Relaxed structures from a DFT study of the aqueous equilibrium [Co(C3H4N2)(H2O)5]²⁺ ⇌ [Co(C3H4N2)(OH)(H2O)4]⁺ + H⁺; ligand, in any protonation state: pyrazole

They can include metastable forms and fragments. Learned potentials proposed many of the starting structures.

A dissolved species (3 C, 1 Co, 14 H, 2 N and 5 O atoms, charge +2, quartet), relaxed in B3LYP-D4 in a continuum of water:
25
pbc="F F F"
Co 0.727 -0.464 0.035
C -2.988 1.437 -0.549
C -2.215 2.583 -0.701
C -0.89 2.15 -0.515
N -0.86 0.834 -0.268
N -2.139 0.421 -0.295
H -4.062 1.272 -0.6
H -2.563 3.59 -0.916
H 0.037 2.719 -0.55
O 2.354 -1.811 0.382
O 2.161 0.849 -0.819
O 0.467 -1.453 -1.825
O 1.077 0.422 1.955
O -0.708 -1.858 0.852
H -2.353 -0.557 -0.104
H 3.028 -1.509 1.012
H 2.101 -2.7 0.681
H 3.054 0.482 -0.92
H 2.278 1.695 -0.357
H 1.165 -2.079 -2.077
H -0.37 -1.933 -1.939
H 0.303 0.485 2.538
H 1.776 0.015 2.492
H -0.532 -2.797 0.679
H -0.847 -1.792 1.811

A dissolved species (3 C, 1 Co, 12 H, 2 N and 4 O atoms, charge +2, quartet), relaxed in B3LYP-D4 in a continuum of water:
22
pbc="F F F"
Co 0.511 0.553 -0.631
C -1.481 -1.757 2.205
C -2.562 -1.594 1.341
C -2.069 -0.802 0.293
N -0.776 -0.505 0.507
N -0.442 -1.094 1.67
H -1.381 -2.29 3.149
H -3.566 -1.993 1.458
H -2.574 -0.433 -0.597
O 1.844 -0.573 -1.687
O -0.784 0.919 -2.226
O 1.912 0.33 1.058
O 0.808 2.555 -0.366
H 0.51 -0.985 2.021
H 1.886 -0.454 -2.65
H 2.757 -0.709 -1.382
H -0.425 1.442 -2.962
H -1.204 0.143 -2.635
H 1.976 1.105 1.642
H 2.83 0.101 0.838
H 1.625 2.877 0.05
H 0.605 3.166 -1.095

A dissolved species (3 C, 1 Co, 14 H, 2 N and 5 O atoms, charge +2, quartet), relaxed in B3LYP-D4 in a continuum of water:
25
pbc="F F F"
Co -0.032 0.02 0.86
C 0.641 0.666 -3.242
C 0.392 -0.696 -3.37
C 0.143 -1.141 -2.059
N 0.232 -0.12 -1.196
N 0.533 0.964 -1.932
H 0.885 1.434 -3.974
H 0.393 -1.285 -4.284
H -0.094 -2.14 -1.699
O -0.276 0.213 2.975
O 0.674 2.047 0.847
O -0.758 -1.991 0.927
O -1.984 0.843 0.535
O 1.928 -0.683 1.269
H -0.674 -0.549 3.426
H -2.493 1.053 1.334
H 1.377 2.258 1.484
H -1.546 -2.17 0.389
H 2.188 -0.698 2.204
H -0.967 -2.331 1.812
H 0.673 1.863 -1.472
H -0.01 2.723 0.983
H 2.135 -1.567 0.925
H -2.575 0.302 -0.014
H -0.787 0.984 3.272

A dissolved species (3 C, 1 Co, 12 H, 2 N and 4 O atoms, charge +2, quartet), relaxed in B3LYP-D4 in a continuum of water:
22
pbc="F F F"
Co 0.612 -0.651 0.398
C -1.797 2.316 -1.258
C -2.83 1.469 -0.864
C -2.19 0.376 -0.262
N -0.857 0.548 -0.289
N -0.643 1.729 -0.897
H -1.802 3.281 -1.762
H -3.898 1.624 -0.996
H -2.616 -0.519 0.188
O 1.462 -0.253 2.209
O -0.622 -2.106 1.248
O 1.522 -1.914 -0.921
O 1.993 0.884 -0.393
H 2.523 0.635 -1.168
H 1.38 -0.912 2.919
H -1.26 -2.535 0.654
H 1.494 -2.869 -0.742
H 0.318 2.051 -1.019
H 2.625 1.273 0.233
H -0.175 -2.829 1.718
H 2.355 0.121 2.277
H 2.407 -1.721 -1.273

A dissolved species (3 C, 1 Co, 12 H, 2 N and 4 O atoms, charge +2, quartet), relaxed in B3LYP-D4 in a continuum of water:
22
pbc="F F F"
Co 0.893 0.045 -0.319
C -2.872 -0.805 1.329
C -3.252 0.328 0.617
C -2.074 0.779 0
N -1.046 -0.024 0.317
N -1.552 -0.978 1.122
H -3.434 -1.49 1.961
H -4.245 0.766 0.554
H -1.915 1.635 -0.653
O 1.701 -0.878 1.33
O 2.969 0.109 -0.969
O 0.915 2.062 -0.721
O 0.685 -1.132 -1.99
H 2.666 -0.946 1.417
H -0.054 -1.762 -2.014
H 3.549 0.667 -0.427
H 1.773 2.511 -0.805
H -0.951 -1.709 1.499
H 3.097 0.421 -1.88
H 1.356 -0.664 2.213
H 0.338 2.656 -0.213
H 1.454 -1.591 -2.367

A dissolved species (3 C, 1 Co, 14 H, 2 N and 5 O atoms, charge +2, quartet), relaxed in B3LYP-D4 in a continuum of water:
25
pbc="F F F"
Co 0.441 -0.502 0.625
C -1.634 1.159 -2.647
C -1.161 2.37 -2.152
C -0.427 2.026 -1.003
N -0.451 0.7 -0.814
N -1.185 0.194 -1.821
H -2.249 0.917 -3.512
H -1.326 3.362 -2.565
H 0.116 2.666 -0.31
O 1.755 1.041 1.278
O -0.838 -2.094 -0.08
O -1.035 0.039 2.072
O 1.896 -1.348 -0.678
O 1.358 -1.727 2.118
H 1.331 1.851 1.605
H 2.816 -1.096 -0.498
H -0.706 0.504 2.858
H -0.42 -2.969 -0.135
H 1.262 -2.684 1.984
H -1.352 -0.811 -1.858
H -1.653 -2.227 0.432
H -1.757 0.59 1.728
H 1.76 -1.178 -1.625
H 1.067 -1.565 3.03
H 2.391 0.784 1.965

A dissolved species (3 C, 1 Co, 12 H, 2 N and 4 O atoms, charge +2, quartet), relaxed in B3LYP-D4 in a continuum of water:
22
pbc="F F F"
Co -0.392 0.561 -0.698
C 1.399 -1.625 2.361
C 0.359 -2.518 2.112
C -0.385 -1.926 1.08
N 0.168 -0.753 0.726
N 1.246 -0.592 1.515
H 2.225 -1.653 3.07
H 0.168 -3.464 2.611
H -1.282 -2.28 0.578
O 0.636 0.51 -2.459
O -2.054 -0.499 -1.385
O -1.554 2.182 -0.26
O 1.282 1.799 0.047
H 1.035 2.594 0.548
H -1.908 -1.428 -1.629
H -2.419 2.266 -0.695
H 0.141 0.318 -3.273
H 1.812 0.251 1.406
H -1.165 3.072 -0.233
H 1.937 2.1 -0.604
H 1.291 1.191 -2.686
H -2.539 -0.106 -2.13

A dissolved species (3 C, 1 Co, 14 H, 2 N and 5 O atoms, charge +2, quartet), relaxed in B3LYP-D4 in a continuum of water:
25
pbc="F F F"
Co 0.193 -0.573 -0.612
C -1.192 1.964 2.456
C 0.161 2.223 2.655
C 0.82 1.453 1.679
N -0.069 0.775 0.941
N -1.28 1.097 1.428
H -2.084 2.33 2.961
H 0.605 2.876 3.401
H 1.885 1.354 1.476
O -0.506 -2.237 0.51
O 0.403 -1.844 -2.313
O 2.194 -1.035 -0.061
O -1.865 -0.198 -1.141
O 0.929 1.025 -1.842
H -2.333 -0.937 -1.561
H 2.83 -0.307 -0.151
H -1.433 -2.201 0.794
H 1.078 0.803 -2.775
H 1.308 -2.112 -2.538
H -0.118 -2.663 -2.306
H 0.391 1.833 -1.85
H -2.006 0.565 -1.726
H -2.116 0.709 0.994
H 2.596 -1.79 -0.522
H -0.391 -3.111 0.103

A dissolved species (3 C, 1 Co, 14 H, 2 N and 5 O atoms, charge +2, quartet), relaxed in B3LYP-D4 in a continuum of water:
25
pbc="F F F"
Co 0.455 -0.458 0.618
C -1.598 1.223 -2.656
C -1.138 2.431 -2.141
C -0.419 2.078 -0.985
N -0.44 0.75 -0.811
N -1.156 0.252 -1.833
H -2.199 0.988 -3.532
H -1.302 3.427 -2.546
H 0.11 2.713 -0.277
O 1.846 1.04 1.207
O -0.874 -2.027 -0.044
O -0.946 0.245 2.076
O 1.855 -1.37 -0.704
O 1.359 -1.692 2.112
H 1.459 1.871 1.528
H 2.78 -1.103 -0.58
H -1.882 0.191 1.821
H -0.49 -2.918 -0.062
H 1.208 -2.646 2.014
H -1.322 -0.753 -1.883
H -1.704 -2.111 0.452
H -0.893 -0.161 2.956
H 1.675 -1.253 -1.651
H 1.132 -1.488 3.033
H 2.483 0.769 1.888

A dissolved species (3 C, 1 Co, 14 H, 2 N and 5 O atoms, charge +2, quartet), relaxed in B3LYP-D4 in a continuum of water:
25
pbc="F F F"
Co 0.729 -0.465 0.033
C -2.983 1.442 -0.551
C -2.209 2.589 -0.691
C -0.884 2.154 -0.506
N -0.856 0.836 -0.271
N -2.135 0.424 -0.303
H -4.057 1.278 -0.605
H -2.556 3.599 -0.898
H 0.043 2.723 -0.535
O 2.353 -1.815 0.376
O 2.167 0.853 -0.809
O 0.476 -1.45 -1.83
O 1.079 0.42 1.955
O -0.711 -1.856 0.845
H -2.351 -0.556 -0.123
H 2.997 -1.545 1.051
H 2.099 -2.723 0.611
H 3.058 0.482 -0.914
H 2.29 1.692 -0.335
H 1.157 -2.101 -2.063
H -0.374 -1.901 -1.958
H 0.301 0.494 2.533
H 1.766 0 2.498
H -0.528 -2.797 0.691
H -0.873 -1.775 1.799

A dissolved species with 12 outer waters (3 C, 1 Co, 38 H, 2 N and 17 O atoms, charge +2, quartet), relaxed in B3LYP-D4 in a continuum of water:
61
pbc="F F F"
Co 0.24 0.602 -0.297
C -3.389 2.816 -0.658
C -2.52 3.893 -0.508
C -1.244 3.309 -0.411
N -1.333 1.974 -0.491
N -2.64 1.696 -0.643
H -4.469 2.765 -0.776
H -2.774 4.949 -0.479
H -0.275 3.784 -0.283
O 1.903 -0.767 0.093
O 1.598 1.866 -1.38
O -0.007 -0.349 -2.175
O 0.767 1.64 1.531
O -1.03 -0.826 0.677
H -2.966 0.721 -0.729
H 2.375 -0.506 0.92
H 1.53 -1.669 0.269
H 2.259 1.311 -1.843
H 2.09 2.506 -0.819
H 0.86 -0.587 -2.553
H -0.624 -1.106 -2.354
H 0.025 1.952 2.099
H 1.402 1.131 2.087
H -0.553 -1.692 0.762
H -1.356 -0.575 1.584
O -1.415 2.582 2.908
H -1.952 3.118 2.301
H -1.321 3.117 3.712
O 1.104 -4.685 2.723
H 0.621 -4.46 3.534
H 2.039 -4.644 2.979
O -1.749 -2.348 -2.641
H -2.113 -2.379 -3.558
H -2.47 -2.017 -2.057
O 2.599 3.459 0.626
H 1.86 2.986 1.079
H 2.399 4.405 0.692
O -2.07 -0.097 3.033
H -1.887 0.869 3.088
H -1.638 -0.481 3.812
O 2.841 -0.389 -2.439
H 3.68 -0.735 -2.78
H 2.766 -0.695 -1.507
O 2.905 0.227 2.433
H 3.639 0.887 2.327
H 3.102 -0.288 3.229
O 4.679 2.219 1.948
H 5.371 1.983 1.312
H 4.031 2.76 1.436
O 0.518 -3.022 0.599
H 0.255 -3.592 -0.167
H 0.722 -3.618 1.356
O -0.334 -4.418 -1.573
H 0.383 -4.63 -2.19
H -0.862 -3.711 -2.022
O -3.297 -1.11 -0.763
H -2.522 -1.15 -0.146
H -4.051 -1.47 -0.272
O -2.756 -2.436 -5.204
H -2.603 -3.289 -5.641
H -2.341 -1.784 -5.791

A dissolved species (3 C, 1 Co, 13 H, 2 N and 5 O atoms, charge +1, quartet), relaxed in B3LYP-D4 in a continuum of water:
24
pbc="F F F"
Co -0.044 0.388 -0.899
C 0.537 -0.117 3.21
C 0.139 -1.442 3.06
C -0.154 -1.576 1.688
N 0.053 -0.416 1.056
N 0.469 0.452 1.99
H 0.857 0.451 4.082
H 0.069 -2.202 3.834
H -0.5 -2.448 1.134
O -2.155 0.945 -0.787
O 1.936 -0.496 -1.303
O 0.688 2.079 -0.207
O -0.793 -1.487 -1.713
O -0.198 1.095 -2.972
H 2.28 -0.959 -0.522
H -2.394 1.366 0.055
H -0.527 -2.293 -1.242
H 0.465 1.768 -3.195
H 0.235 2.859 -0.556
H -2.41 1.585 -1.47
H 2.605 0.178 -1.505
H 0.681 1.403 1.66
H -0.077 0.395 -3.633
H -1.761 -1.528 -1.766

A dissolved species (3 C, 1 Co, 11 H, 2 N and 4 O atoms, charge +1, quartet), relaxed in B3LYP-D4 in a continuum of water:
21
pbc="F F F"
Co -0.014 -0.15 1.139
C 0.636 0.799 -2.878
C 0.383 -0.554 -3.085
C 0.116 -1.07 -1.806
N 0.202 -0.097 -0.886
N 0.518 1.025 -1.557
H 0.888 1.604 -3.565
H 0.389 -1.09 -4.031
H -0.133 -2.086 -1.507
O -0.55 -2.228 1.21
O -1.932 0.333 1.756
O 0.296 2.121 1.014
O 1.445 -0.103 2.373
H 0.627 1.893 -1.029
H -0.689 -2.578 2.106
H 0.092 -2.831 0.801
H -2.38 -0.281 2.36
H -2.112 1.225 2.095
H -0.468 2.686 1.211
H 0.976 2.383 1.655
H 1.709 -1 2.625

A dissolved species (3 C, 1 Co, 9 H, 2 N and 3 O atoms, charge +1, quartet), relaxed in B3LYP-D4 in a continuum of water:
18
pbc="F F F"
Co -0.758 -0.929 -0.673
C 0.71 1.599 0.323
C 1.607 1.994 1.331
C 1.872 0.833 2.049
N 1.162 -0.157 1.473
N 0.45 0.288 0.422
H 0.244 2.189 -0.464
H 2.008 2.988 1.513
H 2.504 0.64 2.914
O -0.313 -0.493 -2.625
O -0.465 -2.634 0.059
O -2.598 -0.029 -0.603
H 1.121 -1.139 1.742
H 0.606 -0.626 -2.912
H -0.869 -0.891 -3.316
H -0.98 -3.349 -0.342
H -3.306 -0.39 -1.163
H -2.994 0.106 0.274

A dissolved species (3 C, 1 Co, 11 H, 2 N and 4 O atoms, charge +1, quartet), relaxed in B3LYP-D4 in a continuum of water:
21
pbc="F F F"
Co 0.696 -0.923 -0.147
C -1.263 0.855 1.445
C -1.724 2.182 1.486
C -1.043 2.827 0.457
N -0.248 1.911 -0.126
N -0.366 0.705 0.458
H -1.531 0.008 2.073
H -2.45 2.613 2.17
H -1.068 3.856 0.103
O -0.278 -1.895 -1.697
O 1.5 0.474 -1.779
O 2.538 -1.282 0.211
O -0.135 -2.25 1.326
H 0.397 2.009 -0.913
H -0.375 -2.859 -1.632
H -0.025 -1.709 -2.616
H 1.251 0.271 -2.695
H 2.469 0.429 -1.764
H 2.64 -1.785 1.033
H 0.12 -3.18 1.216
H -1.104 -2.257 1.389

A dissolved species (3 C, 1 Co, 13 H, 2 N and 5 O atoms, charge +1, quartet), relaxed in B3LYP-D4 in a continuum of water:
24
pbc="F F F"
Co 0.388 0.794 -0.047
C -0.624 -3.135 0.563
C -1.947 -2.765 0.261
C -1.86 -1.393 0.004
N -0.578 -0.994 0.148
N 0.183 -2.064 0.492
H -0.224 -4.115 0.825
H -2.833 -3.397 0.234
H -2.64 -0.682 -0.271
O 2.173 -0.391 0.4
O -1.305 2.051 -0.475
O 0.3 1.258 2.046
O 1.505 2.622 -0.247
O 0.703 0.503 -2.161
H 1.662 -1.261 0.487
H 2.757 -0.5 -0.366
H -1.464 2.754 0.176
H -2.153 1.585 -0.556
H 0.775 0.629 2.612
H 0.64 2.134 2.29
H 2.462 2.529 -0.114
H 1.408 3.084 -1.095
H 0.246 1.132 -2.742
H 0.427 -0.377 -2.464

A dissolved species (3 C, 1 Co, 11 H, 2 N and 4 O atoms, charge +1, quartet), relaxed in B3LYP-D4 in a continuum of water:
21
pbc="F F F"
Co -0.667 -0.475 0.558
C 1.982 2.304 -0.638
C 2.075 1.618 -1.866
C 1.205 0.539 -1.717
N 0.643 0.592 -0.486
N 1.123 1.681 0.178
H 2.494 3.212 -0.316
H 2.685 1.872 -2.731
H 0.955 -0.262 -2.412
O -0.436 0.93 2.131
O -2.695 -0.209 0.385
O -0.9 -1.929 -1.081
O -0.174 -2.144 1.649
H 0.269 1.469 1.646
H -3.193 0.102 1.159
H 0.142 -2.932 1.177
H -0.981 -1.53 -1.962
H -1.677 -2.504 -0.996
H -3.237 -0.896 -0.038
H 0.41 -2.032 2.418
H -0.023 0.593 2.942

A dissolved species (3 C, 1 Co, 11 H, 2 N and 4 O atoms, charge +1, quartet), relaxed in B3LYP-D4 in a continuum of water:
21
pbc="F F F"
Co 0.363 0.359 0.85
C -1.787 0.097 -2.543
C -1.303 -1.22 -2.685
C -0.478 -1.398 -1.575
N -0.481 -0.263 -0.837
N -1.288 0.659 -1.436
H -2.467 0.654 -3.19
H -1.522 -1.933 -3.477
H 0.11 -2.261 -1.267
O -0.403 -0.092 2.699
O -0.694 2.18 0.604
O 1.448 -1.546 1.118
O 2.252 1.162 0.928
H -0.154 2.971 0.452
H 2.017 -1.752 0.359
H -0.79 0.629 3.223
H 2.351 2.097 1.173
H 2.953 0.677 1.394
H -1.093 1.922 -0.288
H 0.118 -0.634 3.315
H 0.847 -2.306 1.183

A dissolved species (3 C, 1 Co, 13 H, 2 N and 5 O atoms, charge +1, quartet), relaxed in B3LYP-D4 in a continuum of water:
24
pbc="F F F"
Co 0.632 -0.246 -0.645
C -1.251 1.502 2.651
C -2.336 0.662 2.421
C -1.965 -0.108 1.3
N -0.744 0.242 0.884
N -0.328 1.213 1.711
H -1.072 2.269 3.402
H -3.264 0.614 2.986
H -2.518 -0.89 0.782
O -0.482 1.109 -1.999
O -0.717 -1.769 -1.395
O 1.819 1.187 -0.001
O 1.973 -0.852 -2.284
O 1.575 -1.884 0.444
H 0.604 1.602 1.519
H -1.274 1.463 -1.563
H 0.045 1.892 -2.229
H -1.455 -1.44 -1.931
H -0.315 -2.482 -1.917
H 2.748 0.922 0.04
H 2.618 -0.159 -2.498
H 1.515 -1.032 -3.121
H 2.433 -2.143 0.069
H 1.759 -1.67 1.372

A dissolved species (3 C, 1 Co, 11 H, 2 N and 4 O atoms, charge +1, quartet), relaxed in B3LYP-D4 in a continuum of water:
21
pbc="F F F"
Co 1.106 0.493 0.267
C -2.9 -0.619 -0.179
C -2.754 -0.065 -1.448
C -1.424 0.387 -1.492
N -0.806 0.125 -0.33
N -1.717 -0.484 0.45
H -3.747 -1.092 0.314
H -3.506 0.001 -2.23
H -0.886 0.884 -2.296
O 2.242 -1.248 0.203
O 0.409 -0.385 2.278
O 1.765 2.044 1.143
O 1.785 1.149 -1.663
H 1.673 2.043 2.106
H 0.369 0.287 2.978
H 1.897 -2.05 0.628
H 2.73 1.369 -1.691
H -1.441 -0.765 1.392
H 0.988 -1.079 2.632
H 1.646 0.529 -2.396
H 2.569 -1.524 -0.669

A dissolved species (3 C, 1 Co, 11 H, 2 N and 4 O atoms, charge +1, quartet), relaxed in B3LYP-D4 in a continuum of water:
21
pbc="F F F"
Co 0.618 -0.521 -0.808
C -2.07 0.815 2.097
C -0.916 1.129 2.81
C 0.142 0.762 1.962
N -0.337 0.26 0.813
N -1.677 0.301 0.917
H -3.125 0.919 2.341
H -0.853 1.564 3.805
H 1.216 0.834 2.123
O 2.594 -0.072 -0.105
O -1.495 -0.734 -1.679
O 0.746 -2.401 -1.132
O 0.904 0.831 -2.351
H -2.236 -0.043 0.134
H 3.308 -0.413 -0.668
H 2.797 -0.399 0.787
H -1.725 -0.167 -2.433
H -1.604 -1.643 -2.004
H 1.581 -2.751 -0.789
H 1.808 0.941 -2.691
H 0.325 0.788 -3.129

A dissolved species (3 C, 1 Co, 11 H, 2 N and 4 O atoms, charge +1, quartet), relaxed in B3LYP-D4 in a continuum of water:
21
pbc="F F F"
Co -0.142 -0.907 0.382
C 0.391 2.203 -2.348
C 0.623 3.018 -1.244
C 0.494 2.163 -0.133
N 0.206 0.92 -0.536
N 0.148 0.964 -1.877
H 0.382 2.412 -3.416
H 0.851 4.08 -1.245
H 0.595 2.383 0.929
O -0.449 -2.864 1.424
O -0.436 -1.766 -1.306
O -1.618 -0.219 1.682
O 1.606 -0.917 1.515
H -0.064 0.1 -2.381
H -1.117 -3.414 0.985
H -0.744 -2.802 2.347
H -0.625 -2.714 -1.279
H -2.2 -0.869 2.109
H -2.194 0.496 1.365
H 1.898 -1.76 1.899
H 2.397 -0.507 1.127

A dissolved species (3 C, 1 Co, 13 H, 2 N and 5 O atoms, charge +1, quartet), relaxed in B3LYP-D4 in a continuum of water:
24
pbc="F F F"
Co 0.381 0.784 -0.053
C -0.634 -3.147 0.536
C -1.962 -2.767 0.27
C -1.874 -1.393 0.025
N -0.586 -1.003 0.14
N 0.177 -2.08 0.455
H -0.233 -4.132 0.778
H -2.852 -3.394 0.258
H -2.655 -0.675 -0.225
O 2.164 -0.404 0.388
O -1.33 2.015 -0.477
O 0.294 1.242 2.039
O 1.477 2.629 -0.252
O 0.735 0.496 -2.162
H 1.656 -1.277 0.457
H 2.756 -0.496 -0.374
H -1.314 2.89 -0.057
H -2.184 1.627 -0.227
H 0.784 0.629 2.61
H 0.6 2.13 2.287
H 2.429 2.546 -0.081
H 1.412 3.064 -1.118
H 0.265 1.108 -2.751
H 0.491 -0.393 -2.466

A dissolved species with 12 outer waters (3 C, 1 Co, 37 H, 2 N and 17 O atoms, charge +1, quartet), relaxed in B3LYP-D4 in a continuum of water:
60
pbc="F F F"
Co 0.563 0.091 0.17
C 0.671 -1.396 4.156
C -0.511 -2.037 3.798
C -0.76 -1.613 2.479
N 0.201 -0.778 2.066
N 1.058 -0.658 3.096
H 1.255 -1.408 5.075
H -1.108 -2.711 4.406
H -1.579 -1.874 1.816
O -1.534 0.667 0.019
O 2.644 -0.674 0.23
O 1.134 1.892 0.94
O 0 -1.669 -0.928
O 0.965 0.877 -1.888
H 2.661 -1.573 0.66
H -1.696 1.5 0.531
H 0.372 -2.53 -0.624
H 1.253 1.815 -1.797
H 0.427 2.245 1.499
H -1.71 0.896 -0.927
H 3.123 -0.088 0.857
H 1.892 -0.062 3.006
H 1.734 0.383 -2.265
H -0.973 -1.8 -0.862
O 1.396 3.449 -1.056
H 1.352 2.892 -0.191
H 2.234 3.934 -1.039
O 0.579 -4.194 0.019
H -0.383 -4.316 0.237
H 0.799 -4.882 -0.627
O -2.076 -4.258 0.562
H -2.38 -3.407 0.166
H -2.573 -4.947 0.097
O -2.771 -1.812 -0.526
H -3.049 -1.611 -1.454
H -2.589 -0.939 -0.122
O -1.013 4.606 -0.819
H -0.073 4.296 -0.928
H -0.964 5.563 -0.675
O -1.798 3.036 1.316
H -1.574 3.671 0.593
H -2.686 3.285 1.612
O -3.327 -1.039 -3.099
H -2.705 -0.27 -3.061
H -2.957 -1.633 -3.769
O -2.273 3.706 -3.085
H -1.827 4.114 -2.302
H -1.861 4.122 -3.857
O 3.123 -0.699 -2.458
H 3.145 -0.749 -1.472
H 3.949 -0.261 -2.712
O -1.668 1.075 -2.678
H -0.689 0.992 -2.622
H -1.859 2.02 -2.903
O 3.201 1.098 2.251
H 2.435 1.578 1.787
H 3.831 1.77 2.548
O 2.655 -3.106 1.407
H 2.432 -3.015 2.346
H 1.88 -3.562 1.001

A dissolved species with 12 outer waters (3 C, 1 Co, 37 H, 2 N and 17 O atoms, charge +1, quartet), relaxed in B3LYP-D4 in a continuum of water:
60
pbc="F F F"
Co -0.079 0.309 -0.324
C -1.743 -3.432 0.309
C -2.975 -2.832 0.007
C -2.638 -1.495 -0.26
N -1.312 -1.332 -0.122
N -0.752 -2.524 0.229
H -1.526 -4.466 0.581
H -3.958 -3.297 -0.038
H -3.276 -0.658 -0.539
O 1.48 -1.027 0.453
O -1.627 1.617 -1.03
O -0.531 0.883 1.739
O 1.351 1.946 -0.381
O 0.521 -0.149 -2.341
H 0.909 -1.836 0.524
H 2.205 -1.274 -0.172
H -1.247 2.508 -1.248
H -2.291 1.763 -0.314
H -0.556 0.064 2.3
H 0.183 1.454 2.104
H 1.662 2.166 0.532
H 2.138 1.695 -0.913
H -0.179 0.162 -2.976
H 0.591 -1.134 -2.433
O -3.086 1.786 1.279
H -2.205 1.534 1.641
H -3.255 2.679 1.614
O -1.509 0.923 -3.762
H -1.09 1.749 -4.09
H -1.855 1.168 -2.879
O 1.413 -1.328 4.821
H 0.592 -1.418 4.279
H 1.187 -0.69 5.515
O 1.804 2.231 2.274
H 2.116 2.959 2.83
H 2.298 1.41 2.552
O 3.398 -1.736 -1.364
H 4.271 -2.013 -1.047
H 3.516 -0.844 -1.765
O 0.907 -2.845 -2.212
H 0.417 -2.923 -1.366
H 1.835 -2.686 -1.945
O -0.229 3.839 -1.677
H -0.132 3.708 -2.645
H 0.498 3.321 -1.269
O 3.042 0.822 -2.274
H 3.411 1.272 -3.048
H 2.136 0.518 -2.531
O -0.681 -1.484 3.063
H -1.649 -1.611 3.219
H -0.495 -2.04 2.281
O 2.858 -0.187 2.731
H 2.375 -0.557 1.956
H 2.404 -0.577 3.515
O -3.399 -1.813 3.107
H -3.738 -2.551 3.637
H -3.434 -2.134 2.186
O -0.165 3.297 -4.446
H 0.706 3.164 -4.852
H -0.61 3.944 -5.016
